Relaxed crystal structures

RbOCN (Ima2), relaxed in r2SCANh:
{"group": "Ima2", "cell": {"a": 7.382, "b": 6.237, "c": 6.295}, "sites": [["Rb", "4a", 0, 0, 0], ["C", "4b", 0.25, 0.002, 0.4965], ["O", "4b", 0.25, 0.6347, 0.1338], ["N", "4b", 0.25, 0.1343, 0.3618]]}

CsRb11(OCN)12 (C2), relaxed in r2SCANh:
{"group": "C2", "cell": {"a": 9.704, "b": 18.958, "c": 9.739, "beta": 99.85}, "sites": [["Cs", "2a", 0, -0.0023, 0], ["Rb", "2a", 0, 0.3329, 0], ["Rb", "2a", 0, 0.6681, 0], ["Rb", "2b", 0, 0.1674, 0.5], ["Rb", "2b", 0, 0.5001, 0.5], ["Rb", "2b", 0, 0.8316, 0.5], ["Rb", "4c", 0.2523, 0.0003, 0.7474], ["Rb", "4c", 0.2496, 0.3333, 0.749], ["Rb", "4c", 0.2505, 0.6665, 0.7497], ["C", "4c", 0.1266, 0.1667, 0.8713], ["N", "4c", 0.0623, 0.1225, 0.8023], ["O", "4c", 0.193, 0.2118, 0.9426], ["C", "4c", 0.12, 0.5, 0.8755], ["N", "4c", 0.0607, 0.4541, 0.8072], ["O", "4c", 0.1818, 0.5467, 0.9461], ["C", "4c", 0.1283, 0.8302, 0.8707], ["N", "4c", 0.0568, 0.7868, 0.8069], ["O", "4c", 0.2018, 0.8747, 0.9367], ["C", "4c", 0.1235, 0.3322, 0.3739], ["N", "4c", 0.0583, 0.2874, 0.3075], ["O", "4c", 0.1908, 0.3779, 0.4427], ["C", "4c", 0.1237, 0.6654, 0.3748], ["N", "4c", 0.0568, 0.6208, 0.3096], ["O", "4c", 0.1928, 0.7109, 0.4423], ["C", "4c", 0.1235, 0.9985, 0.38], ["N", "4c", 0.0561, 0.9529, 0.3185], ["O", "4c", 0.1933, 0.0451, 0.4434]]}

FrRb11(OCN)12 (C2), relaxed in r2SCANh:
{"group": "C2", "cell": {"a": 9.727, "b": 18.976, "c": 9.775, "beta": 100}, "sites": [["Fr", "2a", 0, -0.0035, 0], ["Rb", "2a", 0, 0.3325, 0], ["Rb", "2a", 0, 0.6688, 0], ["Rb", "2b", 0, 0.1678, 0.5], ["Rb", "2b", 0, 0.5002, 0.5], ["Rb", "2b", 0, 0.8311, 0.5], ["Rb", "4c", 0.2533, 0.0004, 0.7459], ["Rb", "4c", 0.2491, 0.3334, 0.748], ["Rb", "4c", 0.2504, 0.6664, 0.7494], ["C", "4c", 0.1277, 0.1672, 0.8701], ["N", "4c", 0.064, 0.1233, 0.8001], ["O", "4c", 0.1936, 0.212, 0.9425], ["C", "4c", 0.1181, 0.5003, 0.8762], ["N", "4c", 0.0616, 0.4541, 0.8069], ["O", "4c", 0.1773, 0.5473, 0.9477], ["C", "4c", 0.13, 0.8295, 0.8688], ["N", "4c", 0.056, 0.7867, 0.8062], ["O", "4c", 0.2058, 0.8733, 0.9337], ["C", "4c", 0.1232, 0.3322, 0.3739], ["N", "4c", 0.0586, 0.2874, 0.3073], ["O", "4c", 0.19, 0.3779, 0.4429], ["C", "4c", 0.1237, 0.6654, 0.3753], ["N", "4c", 0.0564, 0.6209, 0.3104], ["O", "4c", 0.1931, 0.7108, 0.4425], ["C", "4c", 0.1234, 0.9987, 0.3826], ["N", "4c", 0.0554, 0.9528, 0.3231], ["O", "4c", 0.194, 0.0455, 0.444]]}

FrRb11(OCN)11(SCN) (P1), relaxed in r2SCANh:
{"group": "P1", "cell": {"a": 9.823, "b": 10.737, "c": 9.855, "alpha": 94.79, "beta": 100.03, "gamma": 63.14}, "sites": [["Fr", "1a", 0.0042, 0.9932, 0.0013], ["Rb", "1a", 0.6669, 0.6652, -0.0007], ["Rb", "1a", 0.326, 0.3391, -0.0049], ["Rb", "1a", 0.8577, 0.328, 0.5068], ["Rb", "1a", 0.5017, -0.0029, 0.5028], ["Rb", "1a", 0.1495, 0.674, 0.4982], ["Rb", "1a", 0.2553, -0.0012, 0.7467], ["Rb", "1a", 0.7483, -0.0009, 0.254], ["Rb", "1a", 0.9148, 0.6676, 0.7502], ["Rb", "1a", 0.4085, 0.6796, 0.2397], ["Rb", "1a", 0.5948, 0.3253, 0.7711], ["Rb", "1a", 0.0754, 0.3372, 0.2458], ["C", "1a", 0.962, 0.3343, 0.8722], ["N", "1a", 0.945, 0.2447, 0.8044], ["O", "1a", 0.9802, 0.4257, 0.9425], ["C", "1a", 0.7049, 0.3345, 0.1361], ["N", "1a", 0.8143, 0.2466, 0.201], ["O", "1a", 0.5929, 0.4236, 0.0677], ["C", "1a", 0.6183, -0.0007, 0.8799], ["N", "1a", 0.6083, 0.9083, 0.8093], ["O", "1a", 0.6302, 0.0921, 0.9528], ["C", "1a", 0.3835, -0.0015, 0.1184], ["N", "1a", 0.4865, 0.9085, 0.1868], ["O", "1a", 0.2771, 0.0899, 0.0477], ["C", "1a", 0.2994, 0.6601, 0.8674], ["N", "1a", 0.2671, 0.5743, 0.8083], ["O", "1a", 0.3327, 0.748, 0.9289], ["C", "1a", 0.035, 0.6611, 0.1269], ["N", "1a", 0.15, 0.5749, 0.1872], ["O", "1a", 0.917, 0.7495, 0.0644], ["C", "1a", 0.788, 0.666, 0.3747], ["N", "1a", 0.7723, 0.5761, 0.3064], ["O", "1a", 0.8053, 0.7578, 0.4454], ["C", "1a", 0.5475, 0.6648, 0.628], ["N", "1a", 0.6553, 0.575, 0.6926], ["O", "1a", 0.4366, 0.7559, 0.5608], ["C", "1a", 0.4502, 0.3107, 0.3587], ["N", "1a", 0.4233, 0.2263, 0.2923], ["S", "1a", 0.4892, 0.426, 0.4519], ["C", "1a", 0.2177, 0.3298, 0.6247], ["N", "1a", 0.3247, 0.2408, 0.6908], ["O", "1a", 0.1069, 0.4202, 0.5565], ["C", "1a", 0.1275, 0.9975, 0.3826], ["N", "1a", 0.1012, 0.9084, 0.3235], ["O", "1a", 0.1553, 0.0886, 0.4434], ["C", "1a", 0.8768, 0.9952, 0.6196], ["N", "1a", 0.9892, 0.9075, 0.6816], ["O", "1a", 0.7614, 0.0851, 0.5561]]}

FrRb11(OCN)11(SeCN) (P1), relaxed in r2SCANh:
{"group": "P1", "cell": {"a": 9.886, "b": 10.778, "c": 9.846, "alpha": 94.84, "beta": 100.04, "gamma": 63.12}, "sites": [["Rb", "1a", 0.0044, 0.9932, 0.0017], ["Rb", "1a", 0.6659, 0.6621, 0.0038], ["Rb", "1a", 0.3279, 0.3315, 0.9934], ["Rb", "1a", 0.8703, 0.3155, 0.5084], ["Rb", "1a", 0.5051, 0.9898, 0.503], ["Rb", "1a", 0.1518, 0.6779, 0.4947], ["Rb", "1a", 0.256, 0.9929, 0.7527], ["Rb", "1a", 0.7527, 0.9971, 0.2504], ["Fr", "1a", 0.9225, 0.6528, 0.7506], ["Rb", "1a", 0.4094, 0.6749, 0.236], ["Rb", "1a", 0.6013, 0.3157, 0.7794], ["Rb", "1a", 0.0781, 0.3311, 0.2458], ["C", "1a", 0.962, 0.3189, 0.8817], ["N", "1a", 0.9457, 0.2314, 0.81], ["O", "1a", 0.9793, 0.4086, 0.9551], ["C", "1a", 0.7144, 0.325, 0.1345], ["N", "1a", 0.827, 0.2352, 0.1927], ["O", "1a", 0.5992, 0.4158, 0.0727], ["C", "1a", 0.6234, 0.9915, 0.8816], ["N", "1a", 0.5994, 0.9052, 0.8145], ["O", "1a", 0.649, 0.0797, 0.9506], ["C", "1a", 0.3798, 0.9875, 0.1219], ["N", "1a", 0.4898, 0.9013, 0.1871], ["O", "1a", 0.2665, 0.0751, 0.0546], ["C", "1a", 0.3036, 0.6572, 0.8719], ["N", "1a", 0.2879, 0.5648, 0.8093], ["O", "1a", 0.3204, 0.7516, 0.9371], ["C", "1a", 0.037, 0.6641, 0.1273], ["N", "1a", 0.1498, 0.5713, 0.181], ["O", "1a", 0.9211, 0.7589, 0.0709], ["C", "1a", 0.7929, 0.6634, 0.3692], ["N", "1a", 0.776, 0.5695, 0.3112], ["O", "1a", 0.8114, 0.759, 0.4299], ["C", "1a", 0.5383, 0.6603, 0.6313], ["N", "1a", 0.6414, 0.5678, 0.6962], ["O", "1a", 0.4324, 0.754, 0.5634], ["C", "1a", 0.4501, 0.296, 0.3488], ["N", "1a", 0.4218, 0.2141, 0.2806], ["Se", "1a", 0.4965, 0.4169, 0.4552], ["C", "1a", 0.2275, 0.3188, 0.6202], ["N", "1a", 0.3275, 0.2328, 0.6942], ["O", "1a", 0.1232, 0.4061, 0.5445], ["C", "1a", 0.1328, 0.9916, 0.3719], ["N", "1a", 0.1067, 0.9058, 0.3057], ["O", "1a", 0.16, 0.0792, 0.4403], ["C", "1a", 0.8846, 0.9889, 0.6276], ["N", "1a", 0.9965, 0.9065, 0.6946], ["O", "1a", 0.7701, 0.073, 0.5588]]}

Rb11Hg(COS)(OCN)11 (P1), relaxed in r2SCANh:
{"group": "P1", "cell": {"a": 9.858, "b": 10.665, "c": 9.77, "alpha": 94.73, "beta": 99.72, "gamma": 63.63}, "sites": [["Hg", "1a", 0.0416, 0.9465, 0.023], ["Rb", "1a", 0.6621, 0.6733, 0.0062], ["Rb", "1a", 0.3468, 0.338, 0.0119], ["Rb", "1a", 0.8179, 0.3447, 0.4833], ["Rb", "1a", 0.4999, -0.0017, 0.4971], ["Rb", "1a", 0.1628, 0.6594, 0.4996], ["Rb", "1a", 0.2774, 0.9702, 0.7571], ["Rb", "1a", 0.7607, 0.0011, 0.2398], ["Rb", "1a", 0.9136, 0.698, 0.7561], ["Rb", "1a", 0.4039, 0.6791, 0.2466], ["Rb", "1a", 0.5493, 0.3377, 0.7368], ["Rb", "1a", 0.0931, 0.3164, 0.2625], ["C", "1a", 0.9615, 0.3437, 0.8822], ["S", "1a", 0.9349, 0.215, 0.8268], ["O", "1a", 0.9864, 0.4358, 0.9306], ["C", "1a", 0.7117, 0.3342, 0.12], ["N", "1a", 0.8148, 0.2525, 0.195], ["O", "1a", 0.6053, 0.4185, 0.0428], ["C", "1a", 0.6162, 0.0078, 0.8731], ["N", "1a", 0.6096, 0.9113, 0.808], ["O", "1a", 0.6229, 0.1063, 0.9396], ["C", "1a", 0.3809, 0.0101, 0.1216], ["N", "1a", 0.4784, 0.9156, 0.1885], ["O", "1a", 0.2814, 0.1067, 0.0526], ["C", "1a", 0.3064, 0.6481, 0.8645], ["N", "1a", 0.2581, 0.572, 0.8042], ["O", "1a", 0.3569, 0.7249, 0.9262], ["C", "1a", 0.0404, 0.6451, 0.1403], ["N", "1a", 0.159, 0.5627, 0.1983], ["O", "1a", 0.919, 0.7279, 0.0805], ["C", "1a", 0.7883, 0.6684, 0.3743], ["N", "1a", 0.768, 0.5792, 0.3067], ["O", "1a", 0.8098, 0.7595, 0.4438], ["C", "1a", 0.5649, 0.6489, 0.6341], ["N", "1a", 0.6717, 0.5617, 0.7015], ["O", "1a", 0.4551, 0.7376, 0.565], ["C", "1a", 0.4576, 0.3338, 0.3773], ["N", "1a", 0.4385, 0.2407, 0.3172], ["O", "1a", 0.478, 0.4288, 0.44], ["C", "1a", 0.1952, 0.3271, 0.6345], ["N", "1a", 0.3029, 0.2395, 0.7003], ["O", "1a", 0.0846, 0.4165, 0.5663], ["C", "1a", 0.1262, 0.9949, 0.3976], ["N", "1a", 0.1102, 0.8987, 0.3422], ["O", "1a", 0.144, 0.0934, 0.4551], ["C", "1a", 0.8753, 1.0077, 0.6103], ["N", "1a", 0.9926, 0.9199, 0.6631], ["O", "1a", 0.7548, 0.1, 0.5572]]}
